Relaxed point defects in Al5PSi18C20N4 (Pm)

Each is one defect in a periodic cell, named by the atoms that it adds and removes. Nearby atoms may have rearranged, and its site needn't be the most stable one. Unless it was free, the lattice is the bulk crystal's, which may come from another functional.

Si in place of one Al atom (Al39C160N32P8Si145, charge +1), relaxed in r2SCAN:
384
Lattice="10.667 -12.34 -0.0006 -10.667 -12.34 0.0006 -10.6582 0 -15.1333" pbc="T T T"
C -10.666 -21.594 -13.317
C -15.999 -15.424 -13.316
C -10.662 -15.421 -13.317
C -5.334 -15.424 -13.317
C -13.329 -13.877 -13.251
C -10.656 -12.34 -13.251
C -13.329 -10.803 -13.251
C -15.999 -9.256 -13.316
C -10.662 -9.259 -13.317
C -5.334 -9.256 -13.317
C -10.666 -3.087 -13.317
C -13.329 -20.049 -13.248
C -7.995 -20.049 -13.248
C -10.659 -18.507 -13.166
C -5.325 -18.51 -13.165
C -13.328 -16.968 -13.247
C -7.994 -16.969 -13.248
C -18.661 -13.88 -13.247
C -7.994 -13.881 -13.249
C -2.661 -13.88 -13.249
C -15.991 -12.34 -13.164
C -5.324 -12.34 -13.164
C 0.009 -12.34 -13.166
C -18.661 -10.8 -13.247
C -7.994 -10.799 -13.249
C -2.661 -10.8 -13.249
C -13.328 -7.712 -13.247
C -7.994 -7.711 -13.248
C -10.659 -6.173 -13.166
C -5.325 -6.17 -13.165
C -13.329 -4.631 -13.248
C -7.995 -4.631 -13.248
Si -8.872 -21.595 -12.66
Si -14.209 -15.427 -12.658
Si -8.867 -15.429 -12.653
Si -3.537 -15.425 -12.66
Si -11.558 -13.874 -12.653
Si -11.558 -10.806 -12.653
Si -14.209 -9.253 -12.658
Si -8.867 -9.251 -12.653
Si -3.537 -9.255 -12.66
Si -8.872 -3.085 -12.66
Si -11.551 -20.033 -12.644
Si -6.218 -20.032 -12.643
Si -8.895 -18.511 -12.629
Si -11.552 -16.991 -12.642
Si -6.216 -16.989 -12.641
Si -16.886 -13.862 -12.641
Si -6.211 -13.863 -12.642
Si -0.883 -13.862 -12.645
Si -14.233 -12.34 -12.624
Si -8.877 -12.34 -12.638
Si -3.557 -12.34 -12.63
Si -16.886 -10.818 -12.641
Si -6.211 -10.817 -12.642
Si -0.883 -10.818 -12.645
Si -11.551 -7.689 -12.642
Si -6.216 -7.692 -12.641
Si -14.229 -6.169 -12.629
Si -8.895 -6.169 -12.629
Si -3.562 -6.171 -12.629
Si -11.551 -4.648 -12.644
Si -6.218 -4.648 -12.643
Si -8.895 0 -12.63
N -8.897 -21.595 -10.885
N -11.551 -20.07 -10.866
N -6.216 -20.073 -10.866
N -8.866 -18.51 -10.85
N -3.532 -18.512 -10.85
N -11.549 -16.945 -10.867
N -6.217 -16.95 -10.864
N -14.229 -15.422 -10.885
N -8.896 -15.426 -10.883
N -3.565 -15.426 -10.886
N -16.884 -13.901 -10.864
N -11.543 -13.889 -10.884
N -6.22 -13.901 -10.867
N -0.884 -13.902 -10.866
N -8.879 -12.34 -10.868
N -3.534 -12.34 -10.851
N 1.801 -12.34 -10.851
N -16.884 -10.779 -10.864
N -11.543 -10.792 -10.884
N -6.22 -10.779 -10.867
N -0.884 -10.778 -10.866
N -14.229 -9.259 -10.885
N -8.895 -9.254 -10.883
N -3.565 -9.254 -10.886
N -11.549 -7.735 -10.867
N -6.217 -7.731 -10.864
N -8.866 -6.17 -10.85
N -3.532 -6.168 -10.85
N -11.551 -4.611 -10.866
N -6.216 -4.608 -10.866
N -8.897 -3.085 -10.885
N -14.2 -12.34 -10.849
Al -7.115 -21.595 -10.143
Al -9.772 -20.053 -10.146
Al -4.438 -20.052 -10.145
Al -12.427 -18.51 -10.143
Al -7.093 -18.512 -10.144
Al -9.77 -16.972 -10.143
Al -4.436 -16.97 -10.145
Al -12.447 -15.422 -10.146
Al -7.11 -15.427 -10.14
Al -1.781 -15.426 -10.144
Al -15.108 -13.882 -10.142
Al -9.768 -13.885 -10.146
Al -4.436 -13.882 -10.146
Al 0.895 -13.882 -10.148
Al -17.762 -12.34 -10.143
Al -12.431 -12.34 -10.144
Al -7.094 -12.34 -10.148
Al -1.76 -12.34 -10.147
Al -15.108 -10.798 -10.142
Al -9.768 -10.795 -10.146
Al -4.436 -10.798 -10.146
Al 0.895 -10.799 -10.148
Al -12.447 -9.258 -10.146
Al -7.11 -9.253 -10.14
Al -1.781 -9.255 -10.144
Al -9.77 -7.709 -10.143
Al -4.436 -7.711 -10.145
Al -12.427 -6.17 -10.143
Al -7.093 -6.168 -10.144
Al -9.771 -4.628 -10.146
Al -4.437 -4.628 -10.145
Al -7.115 -3.085 -10.142
C -4.437 -23.137 -8.186
C -7.107 -21.595 -8.185
C -4.436 -20.054 -8.188
C -7.099 -18.51 -8.188
C -1.766 -18.51 -8.188
C -9.77 -16.966 -8.188
C -4.436 -16.966 -8.187
C 0.897 -16.967 -8.189
C -12.44 -15.423 -8.189
C -7.108 -15.425 -8.185
C -1.774 -15.425 -8.186
C -9.77 -13.883 -8.192
C -4.437 -13.884 -8.189
C 0.897 -13.884 -8.189
C -12.432 -12.34 -8.191
C -7.101 -12.34 -8.193
C -1.766 -12.34 -8.19
C 3.568 -12.34 -8.188
C -9.77 -10.797 -8.192
C -4.437 -10.796 -8.189
C 0.897 -10.796 -8.189
C -12.44 -9.257 -8.189
C -7.108 -9.255 -8.185
C -1.774 -9.255 -8.186
C -9.77 -7.714 -8.188
C -4.436 -7.714 -8.187
C 0.897 -7.713 -8.189
C -7.099 -6.17 -8.188
C -1.766 -6.17 -8.188
C -4.436 -4.626 -8.188
C -7.107 -3.085 -8.184
C -4.437 -1.543 -8.186
Si -5.326 -21.594 -7.58
Si -7.992 -20.05 -7.582
Si -2.658 -20.051 -7.582
Si -10.656 -18.51 -7.582
Si -5.323 -18.51 -7.581
Si -7.992 -16.97 -7.58
Si -2.658 -16.969 -7.581
Si -10.66 -15.425 -7.581
Si -5.326 -15.425 -7.581
Si 0.007 -15.425 -7.584
Si -13.325 -13.88 -7.58
Si -7.992 -13.88 -7.582
Si -2.659 -13.881 -7.585
Si 2.676 -13.881 -7.584
Si -15.991 -12.34 -7.579
Si -10.656 -12.34 -7.583
Si -5.323 -12.34 -7.584
Si 0.011 -12.34 -7.587
Si -13.325 -10.8 -7.58
Si -7.992 -10.8 -7.582
Si -2.659 -10.8 -7.585
Si 2.676 -10.799 -7.584
Si -10.66 -9.256 -7.581
Si -5.326 -9.255 -7.581
Si 0.007 -9.255 -7.584
Si -7.992 -7.711 -7.58
Si -2.658 -7.711 -7.581
Si -10.656 -6.17 -7.582
Si -5.323 -6.17 -7.581
Si -7.992 -4.63 -7.582
Si -2.658 -4.63 -7.582
Si -5.326 -3.086 -7.58
C -5.325 -21.594 -5.666
C -7.99 -20.049 -5.669
C -2.656 -20.048 -5.669
C -5.32 -18.509 -5.671
C 0.013 -18.509 -5.673
C -7.991 -16.972 -5.669
C -2.656 -16.968 -5.666
C -10.659 -15.425 -5.668
C -5.326 -15.425 -5.667
C 0.008 -15.424 -5.668
C -13.325 -13.879 -5.669
C -7.992 -13.879 -5.671
C -2.658 -13.879 -5.672
C 2.676 -13.879 -5.67
C -10.655 -12.34 -5.675
C -5.322 -12.34 -5.674
C 0.012 -12.34 -5.675
C 5.342 -12.34 -5.668
C -13.325 -10.801 -5.669
C -7.991 -10.801 -5.671
C -2.658 -10.802 -5.672
C 2.676 -10.802 -5.67
C -10.659 -9.255 -5.668
C -5.325 -9.255 -5.667
C 0.008 -9.256 -5.668
C -7.991 -7.708 -5.669
C -2.655 -7.712 -5.666
C -5.32 -6.171 -5.671
C 0.013 -6.171 -5.673
C -7.99 -4.631 -5.669
C -2.656 -4.633 -5.669
C -5.325 -3.086 -5.666
Si -4.437 -23.139 -5.063
Si -1.776 -21.595 -5.07
Si -4.435 -20.049 -5.063
Si -7.094 -18.51 -5.061
Si -1.759 -18.508 -5.061
Si -9.769 -16.97 -5.064
Si -4.435 -16.969 -5.063
Si 0.899 -16.97 -5.067
Si -7.11 -15.425 -5.07
Si -1.775 -15.421 -5.071
Si 3.558 -15.426 -5.072
Si -9.77 -13.881 -5.064
Si -4.437 -13.88 -5.067
Si 0.898 -13.882 -5.073
Si -12.429 -12.34 -5.061
Si -7.096 -12.34 -5.062
Si -1.763 -12.34 -5.072
Si 3.568 -12.34 -5.059
Si -9.77 -10.8 -5.064
Si -4.437 -10.8 -5.067
Si 0.898 -10.799 -5.073
Si -7.11 -9.255 -5.07
Si -1.775 -9.259 -5.071
Si 3.558 -9.255 -5.072
Si -9.769 -7.711 -5.064
Si -4.435 -7.712 -5.063
Si 0.899 -7.71 -5.067
Si -7.094 -6.17 -5.061
Si -1.759 -6.172 -5.061
Si -4.435 -4.631 -5.063
Si -1.776 -3.086 -5.07
Si -4.437 -1.541 -5.063
C -1.785 -21.593 -3.169
C -4.435 -20.046 -3.154
C 0.897 -20.049 -3.156
C -4.435 -16.967 -3.155
C 0.899 -16.97 -3.156
C -7.118 -15.425 -3.17
C -1.781 -15.416 -3.159
C 3.551 -15.426 -3.17
C -9.772 -13.88 -3.157
C -4.439 -13.879 -3.157
C 0.897 -13.88 -3.159
C 6.228 -13.88 -3.155
C -7.09 -12.34 -3.151
C -1.758 -12.34 -3.156
C -9.772 -10.801 -3.157
C -4.439 -10.802 -3.157
C 0.897 -10.8 -3.159
C 6.228 -10.8 -3.155
C -7.118 -9.256 -3.17
C -1.781 -9.264 -3.159
C 3.551 -9.254 -3.17
C -4.435 -7.713 -3.155
C 0.899 -7.711 -3.156
C -4.435 -4.634 -3.154
C 0.897 -4.632 -3.156
C -1.785 -3.087 -3.169
C -7.086 -18.509 -3.149
C -1.752 -18.505 -3.147
C -12.423 -12.34 -3.149
C 3.57 -12.34 -3.133
C -7.086 -6.172 -3.149
C -1.752 -6.176 -3.148
Si -3.565 -21.594 -2.557
Si -0.878 -16.947 -2.551
Si -8.899 -15.425 -2.558
Si -3.566 -15.422 -2.56
Si 1.773 -15.429 -2.564
Si -0.878 -13.887 -2.566
Si 1.789 -12.34 -2.553
Si -0.878 -10.793 -2.566
Si -8.899 -9.256 -2.558
Si -3.566 -9.259 -2.56
Si 1.773 -9.251 -2.564
Si -0.878 -7.733 -2.551
Si -3.565 -3.087 -2.557
Si -0.883 -23.121 -2.549
Si -0.882 -20.067 -2.548
Si -3.528 -18.506 -2.537
Si 1.805 -18.512 -2.539
Si 4.454 -16.954 -2.549
Si -6.215 -16.949 -2.548
Si -6.219 -13.898 -2.549
Si 4.451 -13.901 -2.55
Si -8.867 -12.34 -2.538
Si -3.538 -12.34 -2.545
Si 7.136 -12.34 -2.538
Si -6.219 -10.783 -2.549
Si 4.451 -10.779 -2.55
Si -6.215 -7.731 -2.548
Si 4.454 -7.726 -2.549
Si -3.528 -6.174 -2.537
Si 1.805 -6.168 -2.539
Si -0.882 -4.614 -2.548
Si -0.883 -1.559 -2.549
C -3.441 -18.504 -0.669
C 1.888 -18.509 -0.67
C -8.78 -12.34 -0.671
C -3.451 -12.34 -0.674
C 7.222 -12.34 -0.67
C -3.441 -6.176 -0.669
C 1.888 -6.171 -0.67
C -0.896 -23.025 -0.644
C 1.697 -21.594 -0.62
C -0.895 -20.157 -0.644
C -6.223 -16.855 -0.643
C 4.44 -16.857 -0.644
C -0.895 -16.825 -0.645
C -3.627 -15.417 -0.62
C 1.701 -15.423 -0.62
C 7.025 -15.424 -0.619
C -6.229 -13.992 -0.645
C 4.427 -13.982 -0.645
C -0.854 -13.918 -0.622
C 1.804 -12.34 -0.644
C -0.854 -10.762 -0.622
C -6.229 -10.688 -0.644
C 4.427 -10.698 -0.645
C -3.626 -9.262 -0.621
C 1.701 -9.256 -0.62
C 7.025 -9.256 -0.619
C -0.894 -7.855 -0.645
C -6.223 -7.825 -0.643
C 4.44 -7.823 -0.644
C -0.895 -4.524 -0.644
C 1.697 -3.086 -0.62
C -0.895 -1.655 -0.644
P -0.032 -21.593 -0.047
Si 2.67 -20.054 -0.021
Si -2.666 -20.049 -0.021
Al -5.303 -18.508 -0.013
Al 0.027 -18.502 -0.014
Si -2.665 -16.963 -0.018
Si 2.673 -16.974 -0.02
P -5.365 -15.42 -0.046
P -0.012 -15.418 -0.037
P 5.298 -15.423 -0.046
Si -8.002 -13.881 -0.021
Si -2.676 -13.87 -0.017
Si 2.666 -13.895 -0.014
Si 8.002 -13.883 -0.022
Al -10.641 -12.34 -0.014
Al -5.316 -12.34 -0.013
Si 0.032 -12.34 -0.011
Al 5.367 -12.34 -0.012
Si -8.002 -10.799 -0.021
Si -2.676 -10.81 -0.017
Si 2.665 -10.785 -0.014
Si 8.002 -10.797 -0.022
P -5.365 -9.26 -0.046
P -0.012 -9.262 -0.037
P 5.298 -9.257 -0.046
Si -2.665 -7.717 -0.018
Si 2.673 -7.706 -0.02
Al -5.303 -6.172 -0.013
Al 0.027 -6.178 -0.014
Si -2.666 -4.631 -0.021
Si 2.669 -4.626 -0.021
P -0.032 -3.088 -0.047

Si in place of one P atom (Al40C160N32P7Si145, charge -1), relaxed in r2SCAN:
384
Lattice="10.667 -12.34 -0.0006 -10.667 -12.34 0.0006 -10.6582 0 -15.1333" pbc="T T T"
C -10.663 -21.595 -13.316
C -16 -15.425 -13.316
C -10.665 -15.425 -13.316
C -5.333 -15.425 -13.317
C -15.999 -9.255 -13.316
C -10.667 -9.255 -13.317
C -10.665 -3.085 -13.316
C -13.325 -20.053 -13.245
C -7.993 -20.049 -13.247
C -10.656 -18.51 -13.162
C -5.324 -18.51 -13.164
C -13.327 -16.97 -13.246
C -7.993 -16.97 -13.248
C -18.66 -13.88 -13.247
C -13.328 -13.88 -13.248
C -7.994 -13.879 -13.249
C -2.66 -13.88 -13.247
C -15.991 -12.34 -13.163
C -10.659 -12.34 -13.163
C -5.325 -12.338 -13.16
C 0.011 -12.34 -13.163
C -18.66 -10.8 -13.247
C -13.329 -10.8 -13.247
C -7.993 -10.802 -13.248
C -2.658 -10.797 -13.245
C -5.331 -9.255 -13.245
C -13.329 -7.709 -13.248
C -7.993 -7.707 -13.248
C -10.659 -6.17 -13.163
C -5.325 -6.172 -13.16
C -13.328 -4.63 -13.248
C -7.994 -4.631 -13.249
Si -8.872 -21.595 -12.661
Si -14.205 -15.427 -12.661
Si -8.87 -15.422 -12.661
Si -3.538 -15.423 -12.662
Si -14.204 -9.255 -12.66
Si -8.865 -9.255 -12.667
Si -8.87 -3.088 -12.661
Si -11.553 -20.034 -12.644
Si -6.216 -20.032 -12.644
Si -8.894 -18.509 -12.63
Si -11.55 -16.988 -12.645
Si -6.216 -16.986 -12.644
Si -16.883 -13.864 -12.644
Si -11.549 -13.862 -12.644
Si -6.215 -13.856 -12.646
Si -0.883 -13.862 -12.645
Si -14.227 -12.341 -12.63
Si -8.89 -12.336 -12.632
Si -3.561 -12.334 -12.635
Si -16.883 -10.818 -12.643
Si -11.549 -10.817 -12.645
Si -6.208 -10.802 -12.635
Si -0.886 -10.816 -12.645
Si -3.553 -9.255 -12.649
Si -11.549 -7.693 -12.645
Si -6.208 -7.708 -12.635
Si -14.227 -6.169 -12.63
Si -8.89 -6.174 -12.632
Si -3.561 -6.176 -12.634
Si -6.215 -4.654 -12.646
Si -11.549 -4.648 -12.644
Si -8.894 -0.001 -12.63
N -8.894 -21.595 -10.884
N -11.547 -20.072 -10.863
N -6.216 -20.072 -10.865
N -11.55 -16.949 -10.865
N -6.216 -16.949 -10.865
N -14.231 -15.426 -10.884
N -8.897 -15.427 -10.885
N -3.564 -15.424 -10.885
N -16.883 -13.901 -10.864
N -11.551 -13.903 -10.864
N -6.218 -13.903 -10.864
N -0.883 -13.901 -10.865
N -16.882 -10.778 -10.864
N -11.55 -10.778 -10.865
N -0.88 -10.778 -10.863
N -14.23 -9.255 -10.884
N -8.896 -9.255 -10.886
N -3.551 -9.255 -10.865
N -11.55 -7.732 -10.865
N -11.551 -4.607 -10.864
N -6.218 -4.608 -10.864
N -8.897 -3.084 -10.885
N -8.864 -18.51 -10.849
N -3.532 -18.51 -10.85
N -14.199 -12.34 -10.849
N -8.867 -12.342 -10.849
N -3.532 -12.338 -10.849
N 1.803 -12.34 -10.85
N -6.222 -10.788 -10.847
N -6.222 -7.722 -10.847
N -8.867 -6.168 -10.849
N -3.532 -6.172 -10.849
Al -7.113 -21.595 -10.142
Al -9.77 -20.052 -10.147
Al -4.436 -20.051 -10.145
Al -12.428 -18.512 -10.147
Al -7.092 -18.51 -10.145
Al -9.771 -16.969 -10.148
Al -4.436 -16.967 -10.147
Al -12.448 -15.427 -10.144
Al -7.113 -15.424 -10.145
Al -1.781 -15.423 -10.144
Al -15.103 -13.883 -10.146
Al -9.77 -13.881 -10.148
Al -4.438 -13.878 -10.149
Al 0.896 -13.881 -10.148
Al -17.759 -12.34 -10.145
Al -12.425 -12.34 -10.145
Al -7.094 -12.34 -10.143
Al -1.761 -12.337 -10.147
Al -15.103 -10.799 -10.145
Al -9.768 -10.797 -10.15
Al -4.438 -10.795 -10.145
Al 0.897 -10.798 -10.147
Al -12.446 -9.255 -10.143
Al -7.111 -9.255 -10.142
Al -1.779 -9.255 -10.139
Al -9.768 -7.713 -10.15
Al -4.438 -7.715 -10.144
Al -12.425 -6.17 -10.145
Al -7.094 -6.17 -10.143
Al -9.77 -4.629 -10.148
Al -4.438 -4.632 -10.149
Al -7.113 -3.086 -10.145
C -4.437 -23.136 -8.188
C -7.107 -21.595 -8.185
C -4.437 -20.054 -8.188
C -7.099 -18.51 -8.189
C -1.766 -18.511 -8.189
C -9.77 -16.966 -8.19
C -4.436 -16.967 -8.189
C 0.898 -16.967 -8.19
C -12.441 -15.424 -8.185
C -7.107 -15.425 -8.186
C -1.774 -15.425 -8.186
C -9.769 -13.883 -8.189
C -4.436 -13.884 -8.189
C 0.897 -13.884 -8.19
C -12.432 -12.339 -8.188
C -7.099 -12.341 -8.184
C -1.765 -12.34 -8.189
C 3.568 -12.34 -8.189
C -9.769 -10.796 -8.19
C -4.436 -10.797 -8.184
C 0.898 -10.796 -8.189
C -12.441 -9.255 -8.185
C -7.107 -9.255 -8.181
C -1.772 -9.255 -8.18
C -9.769 -7.714 -8.19
C -4.436 -7.713 -8.184
C 0.898 -7.714 -8.189
C -7.099 -6.169 -8.184
C -1.765 -6.17 -8.189
C -4.436 -4.626 -8.189
C -7.107 -3.085 -8.186
C -4.436 -1.543 -8.189
Si -5.326 -21.595 -7.576
Si -7.991 -20.05 -7.578
Si -2.659 -20.051 -7.578
Si -10.655 -18.51 -7.581
Si -5.323 -18.511 -7.579
Si -7.991 -16.969 -7.581
Si -2.658 -16.97 -7.58
Si -10.659 -15.424 -7.581
Si -5.325 -15.425 -7.581
Si 0.008 -15.426 -7.582
Si -13.325 -13.88 -7.58
Si -7.991 -13.88 -7.58
Si -2.657 -13.881 -7.581
Si 2.676 -13.881 -7.582
Si -15.99 -12.339 -7.578
Si -10.656 -12.339 -7.582
Si -5.322 -12.34 -7.58
Si 0.012 -12.34 -7.582
Si -13.325 -10.799 -7.578
Si -7.991 -10.8 -7.58
Si -2.657 -10.8 -7.58
Si 2.676 -10.8 -7.579
Si -10.658 -9.255 -7.581
Si -5.325 -9.255 -7.578
Si 0.008 -9.255 -7.579
Si -7.991 -7.71 -7.58
Si -2.657 -7.71 -7.58
Si -10.656 -6.171 -7.582
Si -5.322 -6.17 -7.58
Si -7.991 -4.63 -7.58
Si -2.657 -4.629 -7.581
Si -5.325 -3.085 -7.581
C -5.325 -21.595 -5.665
C -7.991 -20.048 -5.67
C -2.657 -20.049 -5.669
C -5.322 -18.51 -5.671
C 0.014 -18.511 -5.673
C -7.992 -16.968 -5.673
C -2.657 -16.972 -5.669
C -10.659 -15.423 -5.668
C -5.325 -15.425 -5.667
C 0.007 -15.427 -5.668
C -13.324 -13.878 -5.669
C -7.991 -13.878 -5.669
C -2.657 -13.879 -5.669
C 2.675 -13.882 -5.673
C -10.653 -12.339 -5.673
C -5.32 -12.34 -5.67
C 0.013 -12.341 -5.673
C 5.345 -12.34 -5.672
C -13.324 -10.801 -5.668
C -7.988 -10.801 -5.668
C -2.656 -10.802 -5.668
C 2.676 -10.802 -5.67
C -10.655 -9.255 -5.67
C -5.323 -9.255 -5.664
C 0.009 -9.255 -5.666
C -7.988 -7.709 -5.668
C -2.656 -7.708 -5.667
C -5.32 -6.17 -5.67
C 0.013 -6.169 -5.673
C -7.991 -4.632 -5.669
C -2.657 -4.631 -5.669
C -5.325 -3.085 -5.667
Si -4.437 -23.138 -5.052
Si -1.772 -21.595 -5.067
Si -4.437 -20.052 -5.052
Si -7.098 -18.507 -5.059
Si -1.761 -18.512 -5.057
Si -9.769 -16.968 -5.062
Si -4.436 -16.971 -5.059
Si 0.898 -16.971 -5.062
Si -7.11 -15.424 -5.068
Si -1.776 -15.426 -5.068
Si 3.557 -15.426 -5.068
Si -9.769 -13.879 -5.062
Si -4.435 -13.881 -5.061
Si 0.897 -13.882 -5.063
Si -12.428 -12.338 -5.057
Si -7.093 -12.34 -5.059
Si -1.76 -12.341 -5.059
Si 3.569 -12.342 -5.059
Si -9.767 -10.799 -5.062
Si -4.434 -10.8 -5.061
Si 0.899 -10.8 -5.06
Si -7.107 -9.255 -5.067
Si -1.774 -9.255 -5.067
Si 3.558 -9.255 -5.061
Si -9.767 -7.711 -5.062
Si -4.434 -7.71 -5.061
Si 0.899 -7.71 -5.06
Si -7.093 -6.17 -5.059
Si -1.76 -6.169 -5.059
Si -4.435 -4.629 -5.061
Si -1.776 -3.084 -5.068
Si -4.436 -1.539 -5.059
C -1.776 -21.595 -3.177
C -4.438 -20.051 -3.153
C 0.902 -20.05 -3.157
C -7.094 -18.503 -3.161
C -4.437 -16.973 -3.154
C 0.897 -16.974 -3.156
C -7.118 -15.423 -3.169
C -1.785 -15.429 -3.169
C 3.549 -15.427 -3.169
C -9.77 -13.876 -3.155
C -4.436 -13.881 -3.154
C 0.895 -13.884 -3.157
C 6.229 -13.877 -3.154
C 3.573 -12.347 -3.162
C -9.765 -10.8 -3.156
C -4.434 -10.801 -3.153
C 0.898 -10.802 -3.155
C 6.229 -10.799 -3.153
C -7.112 -9.255 -3.168
C -1.782 -9.255 -3.168
C 3.55 -9.255 -3.172
C -4.434 -7.709 -3.153
C 0.897 -7.708 -3.155
C -4.436 -4.629 -3.154
C 0.895 -4.626 -3.157
C -1.785 -3.082 -3.169
C -1.754 -18.513 -3.149
C -12.421 -12.337 -3.148
C -7.086 -12.339 -3.148
C -1.753 -12.342 -3.148
C -7.086 -6.171 -3.148
C -1.753 -6.168 -3.148
Si -8.899 -15.422 -2.557
Si -3.566 -15.429 -2.556
Si 1.768 -15.428 -2.557
Si -8.893 -9.255 -2.556
Si -3.561 -9.255 -2.556
Si 1.775 -9.255 -2.552
Si -3.566 -3.081 -2.556
Si -0.878 -23.118 -2.545
Si -3.555 -21.595 -2.537
Si -0.878 -20.072 -2.545
Si -3.534 -18.518 -2.53
Si 1.805 -18.512 -2.536
Si -6.219 -16.955 -2.546
Si -0.883 -16.956 -2.546
Si 4.452 -16.951 -2.547
Si -6.215 -13.899 -2.546
Si -0.882 -13.902 -2.547
Si 4.448 -13.895 -2.547
Si -8.862 -12.339 -2.536
Si -3.529 -12.342 -2.535
Si 1.802 -12.344 -2.535
Si 7.133 -12.332 -2.531
Si -6.212 -10.782 -2.546
Si -0.879 -10.783 -2.547
Si 4.443 -10.789 -2.53
Si -6.212 -7.728 -2.546
Si -0.879 -7.727 -2.546
Si 4.443 -7.721 -2.53
Si -3.529 -6.168 -2.535
Si 1.802 -6.166 -2.535
Si -0.882 -4.608 -2.547
Si -0.883 -1.554 -2.546
C -3.442 -18.514 -0.665
C 1.894 -18.51 -0.669
C 1.867 -12.352 -0.67
C -8.773 -12.34 -0.669
C -3.444 -12.342 -0.668
C 7.225 -12.336 -0.666
C 4.405 -10.738 -0.667
C 4.405 -7.772 -0.667
C -3.444 -6.168 -0.668
C 1.867 -6.158 -0.67
C -0.875 -23.033 -0.643
C 1.706 -21.595 -0.619
C -0.874 -20.157 -0.643
C -6.229 -16.852 -0.642
C -0.894 -16.861 -0.643
C 4.44 -16.86 -0.643
C -3.638 -15.428 -0.618
C 1.696 -15.429 -0.619
C 7.029 -15.422 -0.619
C -6.226 -13.99 -0.642
C -0.899 -13.998 -0.643
C 4.438 -13.998 -0.643
C -6.224 -10.687 -0.642
C -0.896 -10.688 -0.643
C -3.635 -9.255 -0.618
C 1.693 -9.255 -0.617
C 7.096 -9.255 -0.636
C -6.224 -7.823 -0.642
C -0.896 -7.822 -0.643
C -0.899 -4.512 -0.643
C 1.696 -3.081 -0.619
C -0.894 -1.649 -0.643
P -0.024 -21.595 -0.049
Si -2.656 -20.068 -0.028
Si 2.672 -20.052 -0.022
Al -5.316 -18.521 -0.018
Al 0.032 -18.511 -0.013
Si -2.667 -16.976 -0.021
Si 2.67 -16.968 -0.022
P -5.367 -15.427 -0.048
P -0.033 -15.429 -0.048
P 5.3 -15.423 -0.049
Si -7.997 -13.881 -0.021
Si -2.666 -13.887 -0.022
Si 2.666 -13.881 -0.024
Si 8 -13.874 -0.021
Al -10.634 -12.338 -0.012
Al -5.304 -12.34 -0.013
Al 0.022 -12.344 -0.014
Al 5.35 -12.328 -0.019
Si -7.995 -10.798 -0.021
Si -2.663 -10.799 -0.021
Si 2.677 -10.811 -0.034
Si 8.011 -10.781 -0.029
P -5.362 -9.255 -0.047
P -0.028 -9.255 -0.049
Si 5.306 -9.255 -0.04
Si -2.663 -7.711 -0.021
Si 2.677 -7.699 -0.034
Al -5.304 -6.169 -0.013
Al 0.022 -6.166 -0.014
Si -2.666 -4.623 -0.022
Si 2.666 -4.629 -0.024
P -0.033 -3.081 -0.048
